Relaxed structures: P4/mmm NbRu(101) on F-43m ZnS(110)

3 cells of NbRu(101) on 2 of ZnS(110), with [1-1-1] along [001]; the film is strained by +2.0% and −3.8% in the plane and +1.4% along its normal. The learned potential PET-MAD placed the film on the substrate, for up to three pairs of terminations. DFT then relaxed up to 6 Å on each side of the interface, with the rest of the substrate held and the rest of the film rigid, and the same atoms of each slab alone.

The strained slab of P4/mmm NbRu(101) alone (18 Nb and 18 Ru atoms), relaxed in r2SCAN+rVV10:
36
Lattice="0 5.3705 0 -7.595 0 0 0 0 25.6" pbc="T T F"
Nb -4.33 1.058 6.985
Nb -6.862 2.848 6.985
Nb -1.799 4.638 6.985
Ru -6.859 0.171 7.285
Ru -1.796 1.961 7.285
Ru -4.327 3.751 7.285
Ru -3.078 0.153 9.313
Nb -0.548 1.046 9.345
Ru -5.61 1.943 9.313
Nb -3.079 2.837 9.345
Ru -0.546 3.734 9.313
Nb -5.611 4.627 9.345
Ru -6.861 0.184 11.478
Ru -1.798 1.974 11.478
Ru -4.33 3.764 11.478
Nb -4.327 1.085 11.748
Nb -6.859 2.876 11.748
Nb -1.796 4.666 11.748
Ru -2.758 0.639 13.934
Nb -0.227 1.534 13.934
Ru -5.29 2.429 13.934
Nb -2.758 3.324 13.934
Ru -0.227 4.219 13.934
Nb -5.29 5.114 13.934
Nb -3.997 1.569 16.197
Nb -6.529 3.36 16.197
Nb -1.466 5.15 16.197
Ru -6.529 0.676 16.282
Ru -1.465 2.467 16.282
Ru -3.997 4.257 16.282
Ru -2.731 0.679 18.311
Ru -5.262 2.469 18.311
Ru -0.199 4.259 18.311
Nb -0.203 1.573 18.541
Nb -2.734 3.363 18.541
Nb -5.266 5.154 18.541
